Relaxed structures from a DFT study of these cases:
- a 2-atom Au cluster on bare TaC(100)
- a single Au adatom on bare TaC(100)
- a 3-atom Au cluster on bare TaC(100)
- a 4-atom Au cluster on bare TaC(100)
- a 5-atom Au cluster on bare TaC(100)
- a 6-atom Au cluster on bare TaC(100)

They can include metastable forms and reference structures, such as a clean host or a free molecule. Learned potentials proposed many of the starting structures, and made any amorphous part.

A slab (Au2C52Ta52), relaxed in PBEsol with the first 52 atoms held:
106
Lattice="11.3545 0 0 0 11.3545 0 0 0 25.2" pbc="T T F"
C 0 0 2
Ta 2.184 0.437 2
C 4.367 0.873 2
Ta 6.551 1.31 2
C 8.734 1.747 2
Ta 10.918 2.184 2
C 1.747 2.62 2
Ta 3.93 3.057 2
C 6.114 3.494 2
Ta 8.298 3.93 2
C 10.481 4.367 2
Ta 1.31 4.804 2
C 3.494 5.24 2
Ta 5.677 5.677 2
C 7.861 6.114 2
Ta 10.044 6.551 2
C 0.873 6.987 2
Ta 3.057 7.424 2
C 5.24 7.861 2
Ta 7.424 8.298 2
C 9.608 8.734 2
Ta 0.437 9.171 2
C 2.62 9.608 2
Ta 4.804 10.044 2
C 6.987 10.481 2
Ta 9.171 10.918 2
Ta 0 0 4.227
C 2.184 0.437 4.227
Ta 4.367 0.873 4.227
C 6.551 1.31 4.227
Ta 8.734 1.747 4.227
C 10.918 2.184 4.227
Ta 1.747 2.62 4.227
C 3.93 3.057 4.227
Ta 6.114 3.494 4.227
C 8.298 3.93 4.227
Ta 10.481 4.367 4.227
C 1.31 4.804 4.227
Ta 3.494 5.24 4.227
C 5.677 5.677 4.227
Ta 7.861 6.114 4.227
C 10.044 6.551 4.227
Ta 0.873 6.987 4.227
C 3.057 7.424 4.227
Ta 5.24 7.861 4.227
C 7.424 8.298 4.227
Ta 9.608 8.734 4.227
C 0.437 9.171 4.227
Ta 2.62 9.608 4.227
C 4.804 10.044 4.227
Ta 6.987 10.481 4.227
C 9.171 10.918 4.227
Ta 2.18 0.434 6.398
Ta 6.546 1.333 6.403
Ta 10.912 2.184 6.396
Ta 3.953 3.063 6.401
Ta 8.269 3.939 6.409
Ta 1.316 4.804 6.391
Ta 5.686 5.665 6.417
Ta 10.029 6.547 6.397
Ta 3.081 7.428 6.402
Ta 7.409 8.285 6.407
Ta 0.44 9.171 6.393
Ta 4.806 10.037 6.393
Ta 9.175 10.918 6.394
C 0 0 6.458
C 4.366 0.873 6.459
C 8.731 1.75 6.464
C 1.75 2.621 6.455
C 6.112 3.494 6.458
C 10.477 4.367 6.458
C 3.498 5.24 6.455
C 7.857 6.115 6.477
C 0.875 6.987 6.456
C 5.244 7.855 6.487
C 9.604 8.733 6.454
C 2.622 9.606 6.463
C 6.988 10.484 6.455
Ta 0 0.001 8.526
Ta 4.362 0.861 8.525
Ta 8.737 1.746 8.534
Ta 1.743 2.619 8.52
Ta 10.482 4.366 8.523
Ta 3.485 5.229 8.526
Ta 0.871 6.984 8.517
Ta 9.608 8.742 8.521
Ta 2.615 9.603 8.532
Ta 6.996 10.488 8.521
Ta 6.107 3.459 8.636
C 5.638 5.64 8.618
Ta 7.886 6.121 8.583
Ta 5.234 7.895 8.613
C 2.182 0.436 8.698
C 6.551 1.293 8.69
C 10.916 2.183 8.701
C 3.911 3.047 8.682
C 8.315 3.932 8.675
C 1.301 4.801 8.695
C 10.045 6.553 8.702
C 3.052 7.422 8.705
C 7.449 8.322 8.652
C 0.442 9.172 8.698
C 4.807 10.043 8.708
C 9.173 10.917 8.698
Au 6.111 6.37 10.771
Au 6.299 3.702 11.265

A slab (Au2C52Ta52), relaxed in RPBE with the first 52 atoms held:
106
Lattice="11.3545 0 0 0 11.3545 0 0 0 25.2" pbc="T T F"
C 0 0 2
Ta 2.184 0.437 2
C 4.367 0.873 2
Ta 6.551 1.31 2
C 8.734 1.747 2
Ta 10.918 2.184 2
C 1.747 2.62 2
Ta 3.93 3.057 2
C 6.114 3.494 2
Ta 8.298 3.93 2
C 10.481 4.367 2
Ta 1.31 4.804 2
C 3.494 5.24 2
Ta 5.677 5.677 2
C 7.861 6.114 2
Ta 10.044 6.551 2
C 0.873 6.987 2
Ta 3.057 7.424 2
C 5.24 7.861 2
Ta 7.424 8.298 2
C 9.608 8.734 2
Ta 0.437 9.171 2
C 2.62 9.608 2
Ta 4.804 10.044 2
C 6.987 10.481 2
Ta 9.171 10.918 2
Ta 0 0 4.227
C 2.184 0.437 4.227
Ta 4.367 0.873 4.227
C 6.551 1.31 4.227
Ta 8.734 1.747 4.227
C 10.918 2.184 4.227
Ta 1.747 2.62 4.227
C 3.93 3.057 4.227
Ta 6.114 3.494 4.227
C 8.298 3.93 4.227
Ta 10.481 4.367 4.227
C 1.31 4.804 4.227
Ta 3.494 5.24 4.227
C 5.677 5.677 4.227
Ta 7.861 6.114 4.227
C 10.044 6.551 4.227
Ta 0.873 6.987 4.227
C 3.057 7.424 4.227
Ta 5.24 7.861 4.227
C 7.424 8.298 4.227
Ta 9.608 8.734 4.227
C 0.437 9.171 4.227
Ta 2.62 9.608 4.227
C 4.804 10.044 4.227
Ta 6.987 10.481 4.227
C 9.171 10.918 4.227
Ta 2.18 0.433 6.449
Ta 6.549 1.312 6.438
Ta 10.918 2.184 6.439
Ta 3.933 3.058 6.439
Ta 8.296 3.929 6.439
Ta 1.31 4.804 6.442
Ta 5.678 5.675 6.439
Ta 10.045 6.556 6.449
Ta 3.053 7.426 6.448
Ta 7.423 8.298 6.439
Ta 4.803 10.044 6.442
Ta 9.176 10.915 6.449
C 0 0.001 6.513
C 4.366 0.874 6.501
C 8.734 1.746 6.501
C 1.749 2.62 6.5
C 6.114 3.494 6.501
C 10.479 4.368 6.5
C 3.494 5.241 6.502
C 7.861 6.113 6.501
C 0.873 6.986 6.509
C 5.24 7.859 6.5
C 9.606 8.734 6.513
Ta 0.436 9.171 6.459
C 2.621 9.608 6.509
C 6.988 10.483 6.5
Ta 11.349 0.043 8.627
Ta 4.368 0.879 8.606
Ta 8.727 1.748 8.605
Ta 1.753 2.628 8.603
Ta 6.114 3.493 8.606
Ta 10.476 4.361 8.602
Ta 3.501 5.239 8.606
Ta 7.859 6.106 8.606
Ta 0.881 6.946 8.619
Ta 5.247 7.855 8.603
Ta 9.565 8.727 8.627
Ta 2.662 9.613 8.619
Ta 6.98 10.487 8.603
C 0.442 9.166 8.72
C 2.19 0.441 8.782
C 6.554 1.311 8.795
C 10.917 2.184 8.803
C 3.931 3.054 8.795
C 8.297 3.934 8.795
C 1.31 4.8 8.806
C 5.674 5.677 8.795
C 10.04 6.546 8.782
C 3.061 7.419 8.786
C 7.423 8.297 8.803
C 4.807 10.045 8.806
C 9.165 10.924 8.778
Au 0.35 9.239 10.842
Au 0.266 9.312 13.383

A slab (Au2C52Ta52), relaxed in PBEsol with the first 52 atoms held:
106
Lattice="11.3545 0 0 0 11.3545 0 0 0 25.2" pbc="T T F"
C 0 0 2
Ta 2.184 0.437 2
C 4.367 0.873 2
Ta 6.551 1.31 2
C 8.734 1.747 2
Ta 10.918 2.184 2
C 1.747 2.62 2
Ta 3.93 3.057 2
C 6.114 3.494 2
Ta 8.298 3.93 2
C 10.481 4.367 2
Ta 1.31 4.804 2
C 3.494 5.24 2
Ta 5.677 5.677 2
C 7.861 6.114 2
Ta 10.044 6.551 2
C 0.873 6.987 2
Ta 3.057 7.424 2
C 5.24 7.861 2
Ta 7.424 8.298 2
C 9.608 8.734 2
Ta 0.437 9.171 2
C 2.62 9.608 2
Ta 4.804 10.044 2
C 6.987 10.481 2
Ta 9.171 10.918 2
Ta 0 0 4.227
C 2.184 0.437 4.227
Ta 4.367 0.873 4.227
C 6.551 1.31 4.227
Ta 8.734 1.747 4.227
C 10.918 2.184 4.227
Ta 1.747 2.62 4.227
C 3.93 3.057 4.227
Ta 6.114 3.494 4.227
C 8.298 3.93 4.227
Ta 10.481 4.367 4.227
C 1.31 4.804 4.227
Ta 3.494 5.24 4.227
C 5.677 5.677 4.227
Ta 7.861 6.114 4.227
C 10.044 6.551 4.227
Ta 0.873 6.987 4.227
C 3.057 7.424 4.227
Ta 5.24 7.861 4.227
C 7.424 8.298 4.227
Ta 9.608 8.734 4.227
C 0.437 9.171 4.227
Ta 2.62 9.608 4.227
C 4.804 10.044 4.227
Ta 6.987 10.481 4.227
C 9.171 10.918 4.227
Ta 2.179 0.432 6.404
Ta 6.549 1.312 6.394
Ta 10.918 2.185 6.393
Ta 3.933 3.058 6.395
Ta 8.296 3.929 6.395
Ta 1.31 4.804 6.397
Ta 5.679 5.675 6.395
Ta 10.046 6.558 6.404
Ta 3.052 7.426 6.404
Ta 7.423 8.297 6.394
Ta 0.436 9.171 6.416
Ta 4.803 10.044 6.396
Ta 9.178 10.914 6.405
C 0 0.003 6.47
C 4.366 0.874 6.458
C 8.734 1.746 6.458
C 1.749 2.62 6.457
C 6.114 3.494 6.458
C 10.479 4.369 6.457
C 3.495 5.241 6.458
C 7.861 6.113 6.458
C 0.874 6.985 6.467
C 5.24 7.858 6.457
C 9.604 8.734 6.47
C 2.623 9.608 6.467
C 6.988 10.483 6.457
Ta 4.368 0.879 8.526
Ta 8.727 1.748 8.526
Ta 1.754 2.628 8.524
Ta 6.114 3.493 8.526
Ta 10.476 4.361 8.523
Ta 3.501 5.24 8.527
Ta 7.86 6.105 8.527
Ta 0.882 6.942 8.541
Ta 5.247 7.855 8.524
Ta 2.666 9.613 8.542
Ta 6.98 10.488 8.523
Ta 11.349 0.049 8.551
Ta 9.559 8.726 8.551
C 0.446 9.164 8.593
C 2.19 0.44 8.693
C 6.554 1.311 8.7
C 10.918 2.184 8.706
C 3.931 3.054 8.7
C 8.297 3.934 8.7
C 1.311 4.8 8.708
C 5.674 5.677 8.7
C 10.04 6.546 8.693
C 3.061 7.419 8.696
C 7.423 8.297 8.706
C 4.808 10.045 8.709
C 9.166 10.924 8.688
Au 0.333 9.249 10.643
Au 0.223 9.332 13.124

A slab (Au3C52Ta52), relaxed in r2SCAN+rVV10 with the first 52 atoms held:
107
Lattice="11.3545 0 0 0 11.3545 0 0 0 25.2" pbc="T T F"
C 0 0 2
Ta 2.184 0.437 2
C 4.367 0.873 2
Ta 6.551 1.31 2
C 8.734 1.747 2
Ta 10.918 2.184 2
C 1.747 2.62 2
Ta 3.93 3.057 2
C 6.114 3.494 2
Ta 8.298 3.93 2
C 10.481 4.367 2
Ta 1.31 4.804 2
C 3.494 5.24 2
Ta 5.677 5.677 2
C 7.861 6.114 2
Ta 10.044 6.551 2
C 0.873 6.987 2
Ta 3.057 7.424 2
C 5.24 7.861 2
Ta 7.424 8.298 2
C 9.608 8.734 2
Ta 0.437 9.171 2
C 2.62 9.608 2
Ta 4.804 10.044 2
C 6.987 10.481 2
Ta 9.171 10.918 2
Ta 0 0 4.227
C 2.184 0.437 4.227
Ta 4.367 0.873 4.227
C 6.551 1.31 4.227
Ta 8.734 1.747 4.227
C 10.918 2.184 4.227
Ta 1.747 2.62 4.227
C 3.93 3.057 4.227
Ta 6.114 3.494 4.227
C 8.298 3.93 4.227
Ta 10.481 4.367 4.227
C 1.31 4.804 4.227
Ta 3.494 5.24 4.227
C 5.677 5.677 4.227
Ta 7.861 6.114 4.227
C 10.044 6.551 4.227
Ta 0.873 6.987 4.227
C 3.057 7.424 4.227
Ta 5.24 7.861 4.227
C 7.424 8.298 4.227
Ta 9.608 8.734 4.227
C 0.437 9.171 4.227
Ta 2.62 9.608 4.227
C 4.804 10.044 4.227
Ta 6.987 10.481 4.227
C 9.171 10.918 4.227
Ta 2.193 0.438 6.402
Ta 6.553 1.294 6.423
Ta 10.911 2.179 6.404
Ta 3.938 3.058 6.404
Ta 8.296 3.933 6.412
Ta 1.304 4.804 6.402
Ta 5.688 5.683 6.407
Ta 10.041 6.565 6.419
Ta 3.048 7.424 6.398
Ta 7.437 8.307 6.406
Ta 0.414 9.166 6.415
Ta 4.827 10.053 6.418
Ta 9.153 10.904 6.418
C 4.37 0.875 6.474
C 8.731 1.745 6.49
C 1.748 2.621 6.473
C 6.118 3.49 6.484
C 10.478 4.372 6.475
C 3.494 5.242 6.474
C 7.864 6.117 6.492
C 0.871 6.987 6.471
C 5.238 7.864 6.47
C 9.605 8.736 6.487
C 2.619 9.609 6.472
C 6.989 10.476 6.487
C 0 11.353 6.473
Ta 0.012 0.004 8.547
Ta 1.739 2.625 8.544
Ta 10.484 4.365 8.55
Ta 3.496 5.239 8.546
Ta 0.884 6.984 8.547
Ta 5.222 7.852 8.544
Ta 2.617 9.608 8.542
Ta 4.343 0.878 8.551
Ta 8.767 1.761 8.579
Ta 6.111 3.516 8.56
Ta 7.85 6.11 8.595
C 7.385 8.299 8.621
Ta 9.622 8.758 8.634
Ta 6.979 10.426 8.647
C 2.182 0.436 8.727
C 6.515 1.36 8.678
C 10.922 2.179 8.74
C 3.924 3.063 8.721
C 8.302 3.935 8.725
C 1.315 4.802 8.721
C 5.673 5.687 8.746
C 10.075 6.517 8.683
C 3.054 7.426 8.721
C 0.437 9.171 8.732
C 4.796 10.043 8.723
C 9.201 10.919 8.655
Au 7.099 0.791 10.792
Au 9.07 7.36 10.94
Au 8 9.743 11.29

A slab (Au3C52Ta52), relaxed in r2SCAN+rVV10 with the first 52 atoms held:
107
Lattice="11.3545 0 0 0 11.3545 0 0 0 25.2" pbc="T T F"
C 0 0 2
Ta 2.184 0.437 2
C 4.367 0.873 2
Ta 6.551 1.31 2
C 8.734 1.747 2
Ta 10.918 2.184 2
C 1.747 2.62 2
Ta 3.93 3.057 2
C 6.114 3.494 2
Ta 8.298 3.93 2
C 10.481 4.367 2
Ta 1.31 4.804 2
C 3.494 5.24 2
Ta 5.677 5.677 2
C 7.861 6.114 2
Ta 10.044 6.551 2
C 0.873 6.987 2
Ta 3.057 7.424 2
C 5.24 7.861 2
Ta 7.424 8.298 2
C 9.608 8.734 2
Ta 0.437 9.171 2
C 2.62 9.608 2
Ta 4.804 10.044 2
C 6.987 10.481 2
Ta 9.171 10.918 2
Ta 0 0 4.227
C 2.184 0.437 4.227
Ta 4.367 0.873 4.227
C 6.551 1.31 4.227
Ta 8.734 1.747 4.227
C 10.918 2.184 4.227
Ta 1.747 2.62 4.227
C 3.93 3.057 4.227
Ta 6.114 3.494 4.227
C 8.298 3.93 4.227
Ta 10.481 4.367 4.227
C 1.31 4.804 4.227
Ta 3.494 5.24 4.227
C 5.677 5.677 4.227
Ta 7.861 6.114 4.227
C 10.044 6.551 4.227
Ta 0.873 6.987 4.227
C 3.057 7.424 4.227
Ta 5.24 7.861 4.227
C 7.424 8.298 4.227
Ta 9.608 8.734 4.227
C 0.437 9.171 4.227
Ta 2.62 9.608 4.227
C 4.804 10.044 4.227
Ta 6.987 10.481 4.227
C 9.171 10.918 4.227
Ta 2.192 0.437 6.404
Ta 6.55 1.314 6.412
Ta 10.913 2.183 6.401
Ta 3.942 3.063 6.408
Ta 8.294 3.945 6.419
Ta 1.302 4.804 6.397
Ta 5.69 5.686 6.405
Ta 10.023 6.546 6.414
Ta 3.081 7.434 6.418
Ta 7.405 8.283 6.42
Ta 0.445 9.172 6.402
Ta 4.806 10.028 6.423
Ta 9.164 10.913 6.405
C 0 0.001 6.473
C 4.371 0.871 6.486
C 8.732 1.751 6.473
C 1.748 2.621 6.475
C 6.118 3.497 6.493
C 10.479 4.367 6.471
C 3.491 5.244 6.47
C 7.859 6.115 6.486
C 0.873 6.989 6.472
C 5.242 7.855 6.486
C 9.607 8.732 6.474
C 2.623 9.61 6.476
C 6.984 10.479 6.489
Ta 11.345 0.005 8.544
Ta 8.738 1.747 8.549
Ta 1.749 2.619 8.546
Ta 10.492 4.363 8.547
Ta 3.474 5.232 8.543
Ta 0.869 6.988 8.542
Ta 9.618 8.738 8.548
Ta 4.365 0.9 8.563
Ta 6.107 3.492 8.598
C 5.639 5.681 8.618
Ta 7.879 6.132 8.631
Ta 5.234 7.801 8.649
Ta 2.593 9.612 8.553
Ta 7.022 10.494 8.577
C 2.178 0.443 8.72
C 6.556 1.316 8.726
C 10.923 2.182 8.722
C 3.927 3.067 8.747
C 8.327 3.898 8.682
C 1.307 4.807 8.72
C 10.044 6.55 8.732
C 3.048 7.423 8.72
C 7.45 8.298 8.664
C 0.435 9.169 8.729
C 4.769 10.097 8.668
C 9.175 10.913 8.739
Au 5.27 9.561 10.772
Au 7.253 4.801 10.96
Au 6.14 7.164 11.323

A slab (Au3C52Ta52), relaxed in r2SCAN+rVV10 with the first 52 atoms held:
107
Lattice="11.3545 0 0 0 11.3545 0 0 0 25.2" pbc="T T F"
C 0 0 2
Ta 2.184 0.437 2
C 4.367 0.873 2
Ta 6.551 1.31 2
C 8.734 1.747 2
Ta 10.918 2.184 2
C 1.747 2.62 2
Ta 3.93 3.057 2
C 6.114 3.494 2
Ta 8.298 3.93 2
C 10.481 4.367 2
Ta 1.31 4.804 2
C 3.494 5.24 2
Ta 5.677 5.677 2
C 7.861 6.114 2
Ta 10.044 6.551 2
C 0.873 6.987 2
Ta 3.057 7.424 2
C 5.24 7.861 2
Ta 7.424 8.298 2
C 9.608 8.734 2
Ta 0.437 9.171 2
C 2.62 9.608 2
Ta 4.804 10.044 2
C 6.987 10.481 2
Ta 9.171 10.918 2
Ta 0 0 4.227
C 2.184 0.437 4.227
Ta 4.367 0.873 4.227
C 6.551 1.31 4.227
Ta 8.734 1.747 4.227
C 10.918 2.184 4.227
Ta 1.747 2.62 4.227
C 3.93 3.057 4.227
Ta 6.114 3.494 4.227
C 8.298 3.93 4.227
Ta 10.481 4.367 4.227
C 1.31 4.804 4.227
Ta 3.494 5.24 4.227
C 5.677 5.677 4.227
Ta 7.861 6.114 4.227
C 10.044 6.551 4.227
Ta 0.873 6.987 4.227
C 3.057 7.424 4.227
Ta 5.24 7.861 4.227
C 7.424 8.298 4.227
Ta 9.608 8.734 4.227
C 0.437 9.171 4.227
Ta 2.62 9.608 4.227
C 4.804 10.044 4.227
Ta 6.987 10.481 4.227
C 9.171 10.918 4.227
Ta 2.182 0.453 6.402
Ta 6.552 1.306 6.4
Ta 10.941 2.185 6.407
Ta 3.913 3.055 6.412
Ta 8.304 3.931 6.396
Ta 1.319 4.793 6.427
Ta 5.66 5.678 6.409
Ta 10.041 6.556 6.395
Ta 3.056 7.406 6.43
Ta 7.418 8.299 6.412
Ta 0.44 9.172 6.409
Ta 4.798 10.041 6.412
Ta 9.171 10.922 6.403
C 0.001 0.001 6.48
C 4.368 0.873 6.473
C 8.74 1.75 6.471
C 1.748 2.622 6.509
C 6.114 3.491 6.469
C 10.483 4.369 6.473
C 3.493 5.234 6.493
C 7.855 6.114 6.473
C 0.87 6.984 6.474
C 5.237 7.861 6.477
C 9.605 8.74 6.472
C 2.619 9.606 6.492
C 6.987 10.481 6.473
Ta 4.381 0.877 8.549
Ta 8.739 1.751 8.542
Ta 6.134 3.484 8.54
Ta 10.466 4.37 8.547
Ta 7.859 6.112 8.542
Ta 9.593 8.747 8.546
Ta 6.99 10.49 8.548
Ta 11.348 0.003 8.557
C 1.257 4.841 8.635
Ta 3.532 5.179 8.61
Ta 0.805 6.989 8.561
Ta 5.277 7.873 8.554
Ta 2.612 9.646 8.567
C 6.554 1.306 8.722
C 10.913 2.193 8.731
Ta 1.743 2.596 8.666
C 3.965 3.042 8.667
C 8.291 3.929 8.72
C 5.678 5.666 8.726
C 10.037 6.556 8.727
C 3.081 7.449 8.676
C 7.43 8.298 8.738
C 0.43 9.186 8.711
C 4.812 10.041 8.721
C 9.174 10.922 8.724
C 2.188 0.443 8.751
Au 2.731 7.085 10.708
Au 2.222 4.093 10.935
Au 2.267 5.941 12.92

A slab (Au3C52Ta52), relaxed in r2SCAN+rVV10 with the first 52 atoms held:
107
Lattice="11.3545 0 0 0 11.3545 0 0 0 25.2" pbc="T T F"
C 0 0 2
Ta 2.184 0.437 2
C 4.367 0.873 2
Ta 6.551 1.31 2
C 8.734 1.747 2
Ta 10.918 2.184 2
C 1.747 2.62 2
Ta 3.93 3.057 2
C 6.114 3.494 2
Ta 8.298 3.93 2
C 10.481 4.367 2
Ta 1.31 4.804 2
C 3.494 5.24 2
Ta 5.677 5.677 2
C 7.861 6.114 2
Ta 10.044 6.551 2
C 0.873 6.987 2
Ta 3.057 7.424 2
C 5.24 7.861 2
Ta 7.424 8.298 2
C 9.608 8.734 2
Ta 0.437 9.171 2
C 2.62 9.608 2
Ta 4.804 10.044 2
C 6.987 10.481 2
Ta 9.171 10.918 2
Ta 0 0 4.227
C 2.184 0.437 4.227
Ta 4.367 0.873 4.227
C 6.551 1.31 4.227
Ta 8.734 1.747 4.227
C 10.918 2.184 4.227
Ta 1.747 2.62 4.227
C 3.93 3.057 4.227
Ta 6.114 3.494 4.227
C 8.298 3.93 4.227
Ta 10.481 4.367 4.227
C 1.31 4.804 4.227
Ta 3.494 5.24 4.227
C 5.677 5.677 4.227
Ta 7.861 6.114 4.227
C 10.044 6.551 4.227
Ta 0.873 6.987 4.227
C 3.057 7.424 4.227
Ta 5.24 7.861 4.227
C 7.424 8.298 4.227
Ta 9.608 8.734 4.227
C 0.437 9.171 4.227
Ta 2.62 9.608 4.227
C 4.804 10.044 4.227
Ta 6.987 10.481 4.227
C 9.171 10.918 4.227
Ta 2.182 0.433 6.404
Ta 6.551 1.314 6.403
Ta 10.912 2.182 6.398
Ta 3.931 3.064 6.397
Ta 8.295 3.95 6.411
Ta 1.312 4.819 6.421
Ta 5.673 5.682 6.437
Ta 10.045 6.551 6.383
Ta 3.061 7.42 6.437
Ta 7.423 8.283 6.42
Ta 0.44 9.151 6.411
Ta 4.803 10.037 6.396
Ta 9.177 10.919 6.399
C 4.367 0.874 6.472
C 8.733 1.751 6.471
C 1.743 2.621 6.469
C 6.114 3.496 6.473
C 10.482 4.369 6.48
C 3.495 5.24 6.471
C 7.861 6.116 6.514
C 0.875 6.985 6.513
C 5.24 7.861 6.47
C 9.608 8.733 6.479
C 2.62 9.606 6.474
C 6.991 10.481 6.47
C 0.001 11.35 6.47
Ta 11.352 0 8.543
Ta 4.367 0.874 8.541
Ta 8.737 1.746 8.543
Ta 1.735 2.603 8.541
Ta 6.117 3.461 8.549
Ta 7 10.498 8.542
Ta 10.483 4.354 8.556
Ta 3.486 5.176 8.57
Ta 7.89 6.121 8.629
Ta 0.844 6.981 8.632
Ta 5.245 7.926 8.569
Ta 9.607 8.747 8.555
Ta 2.617 9.638 8.55
C 2.182 0.444 8.728
C 6.553 1.303 8.726
C 10.913 2.185 8.724
C 3.921 3.049 8.727
C 8.29 3.922 8.723
C 1.29 4.782 8.692
C 5.649 5.629 8.676
C 10.044 6.551 8.744
C 3.088 7.473 8.677
C 7.444 8.318 8.693
C 0.444 9.179 8.723
C 4.813 10.052 8.726
C 9.176 10.916 8.724
Au 5.969 6.24 10.754
Au 2.735 6.843 10.76
Au 4.362 6.553 12.77

A slab (Au3C52Ta52), relaxed in RPBE with the first 52 atoms held:
107
Lattice="11.3545 0 0 0 11.3545 0 0 0 25.2" pbc="T T F"
C 0 0 2
Ta 2.184 0.437 2
C 4.367 0.873 2
Ta 6.551 1.31 2
C 8.734 1.747 2
Ta 10.918 2.184 2
C 1.747 2.62 2
Ta 3.93 3.057 2
C 6.114 3.494 2
Ta 8.298 3.93 2
C 10.481 4.367 2
Ta 1.31 4.804 2
C 3.494 5.24 2
Ta 5.677 5.677 2
C 7.861 6.114 2
Ta 10.044 6.551 2
C 0.873 6.987 2
Ta 3.057 7.424 2
C 5.24 7.861 2
Ta 7.424 8.298 2
C 9.608 8.734 2
Ta 0.437 9.171 2
C 2.62 9.608 2
Ta 4.804 10.044 2
C 6.987 10.481 2
Ta 9.171 10.918 2
Ta 0 0 4.227
C 2.184 0.437 4.227
Ta 4.367 0.873 4.227
C 6.551 1.31 4.227
Ta 8.734 1.747 4.227
C 10.918 2.184 4.227
Ta 1.747 2.62 4.227
C 3.93 3.057 4.227
Ta 6.114 3.494 4.227
C 8.298 3.93 4.227
Ta 10.481 4.367 4.227
C 1.31 4.804 4.227
Ta 3.494 5.24 4.227
C 5.677 5.677 4.227
Ta 7.861 6.114 4.227
C 10.044 6.551 4.227
Ta 0.873 6.987 4.227
C 3.057 7.424 4.227
Ta 5.24 7.861 4.227
C 7.424 8.298 4.227
Ta 9.608 8.734 4.227
C 0.437 9.171 4.227
Ta 2.62 9.608 4.227
C 4.804 10.044 4.227
Ta 6.987 10.481 4.227
C 9.171 10.918 4.227
Ta 2.19 0.437 6.439
Ta 6.549 1.315 6.446
Ta 10.915 2.183 6.435
Ta 3.941 3.064 6.445
Ta 1.304 4.804 6.432
Ta 5.688 5.686 6.445
Ta 10.024 6.547 6.449
Ta 0.443 9.171 6.437
Ta 9.165 10.912 6.44
C 0 0 6.5
C 4.37 0.872 6.513
C 8.733 1.749 6.498
C 1.748 2.622 6.501
C 6.117 3.497 6.52
Ta 8.293 3.942 6.452
C 10.48 4.367 6.497
C 3.492 5.245 6.496
C 7.858 6.114 6.515
C 0.872 6.988 6.498
Ta 3.077 7.433 6.455
C 5.242 7.857 6.516
Ta 7.408 8.284 6.462
C 9.607 8.731 6.502
C 2.623 9.61 6.503
Ta 4.806 10.031 6.452
C 6.984 10.48 6.513
Ta 11.347 0.004 8.6
Ta 4.364 0.899 8.618
Ta 8.739 1.744 8.601
Ta 1.749 2.62 8.602
Ta 10.491 4.363 8.601
Ta 3.477 5.236 8.599
Ta 0.87 6.987 8.597
Ta 9.615 8.734 8.604
Ta 2.595 9.61 8.61
Ta 7.012 10.493 8.63
Ta 6.113 3.492 8.658
C 8.324 3.902 8.742
C 5.646 5.68 8.69
Ta 7.869 6.114 8.695
Ta 5.242 7.822 8.713
C 7.444 8.298 8.745
C 4.78 10.086 8.742
C 2.178 0.443 8.791
C 6.557 1.316 8.791
C 10.922 2.182 8.792
C 3.927 3.067 8.818
C 1.308 4.806 8.79
C 10.045 6.548 8.801
C 3.047 7.423 8.785
C 0.435 9.169 8.8
C 9.175 10.912 8.809
Au 5.164 9.637 10.927
Au 7.207 4.822 11.162
Au 6.016 7.205 11.535

A slab (Au3C52Ta52), relaxed in PBEsol with the first 52 atoms held:
107
Lattice="11.3545 0 0 0 11.3545 0 0 0 25.2" pbc="T T F"
C 0 0 2
Ta 2.184 0.437 2
C 4.367 0.873 2
Ta 6.551 1.31 2
C 8.734 1.747 2
Ta 10.918 2.184 2
C 1.747 2.62 2
Ta 3.93 3.057 2
C 6.114 3.494 2
Ta 8.298 3.93 2
C 10.481 4.367 2
Ta 1.31 4.804 2
C 3.494 5.24 2
Ta 5.677 5.677 2
C 7.861 6.114 2
Ta 10.044 6.551 2
C 0.873 6.987 2
Ta 3.057 7.424 2
C 5.24 7.861 2
Ta 7.424 8.298 2
C 9.608 8.734 2
Ta 0.437 9.171 2
C 2.62 9.608 2
Ta 4.804 10.044 2
C 6.987 10.481 2
Ta 9.171 10.918 2
Ta 0 0 4.227
C 2.184 0.437 4.227
Ta 4.367 0.873 4.227
C 6.551 1.31 4.227
Ta 8.734 1.747 4.227
C 10.918 2.184 4.227
Ta 1.747 2.62 4.227
C 3.93 3.057 4.227
Ta 6.114 3.494 4.227
C 8.298 3.93 4.227
Ta 10.481 4.367 4.227
C 1.31 4.804 4.227
Ta 3.494 5.24 4.227
C 5.677 5.677 4.227
Ta 7.861 6.114 4.227
C 10.044 6.551 4.227
Ta 0.873 6.987 4.227
C 3.057 7.424 4.227
Ta 5.24 7.861 4.227
C 7.424 8.298 4.227
Ta 9.608 8.734 4.227
C 0.437 9.171 4.227
Ta 2.62 9.608 4.227
C 4.804 10.044 4.227
Ta 6.987 10.481 4.227
C 9.171 10.918 4.227
Ta 2.191 0.436 6.394
Ta 6.549 1.314 6.403
Ta 10.912 2.184 6.392
Ta 3.94 3.06 6.398
Ta 8.293 3.944 6.411
Ta 1.301 4.802 6.389
Ta 5.688 5.683 6.396
Ta 10.023 6.545 6.403
Ta 3.076 7.434 6.405
Ta 7.407 8.284 6.407
Ta 0.447 9.173 6.392
Ta 4.809 10.028 6.42
Ta 9.166 10.916 6.394
C 0.001 0.001 6.457
C 4.371 0.869 6.469
C 8.731 1.752 6.458
C 1.746 2.62 6.458
C 6.117 3.496 6.474
C 10.478 4.366 6.456
C 3.49 5.243 6.453
C 7.858 6.115 6.468
C 0.871 6.988 6.455
C 5.241 7.854 6.464
C 9.608 8.733 6.456
C 2.625 9.61 6.461
C 6.987 10.479 6.47
Ta 11.346 0.006 8.521
Ta 4.363 0.898 8.541
Ta 8.739 1.747 8.527
Ta 1.747 2.619 8.523
Ta 10.491 4.364 8.525
Ta 3.473 5.231 8.52
Ta 0.869 6.988 8.518
Ta 9.62 8.74 8.523
Ta 2.591 9.61 8.531
Ta 6.103 3.488 8.571
C 5.636 5.677 8.601
Ta 7.877 6.139 8.602
Ta 5.233 7.797 8.61
C 7.452 8.301 8.64
Ta 7.025 10.496 8.552
C 2.177 0.443 8.696
C 6.556 1.315 8.7
C 10.922 2.182 8.697
C 3.925 3.066 8.721
C 8.326 3.899 8.675
C 1.306 4.806 8.696
C 10.045 6.552 8.705
C 3.047 7.421 8.692
C 0.435 9.17 8.704
C 4.769 10.097 8.662
C 9.176 10.914 8.713
Au 5.274 9.558 10.712
Au 7.265 4.788 10.891
Au 6.173 7.162 11.25
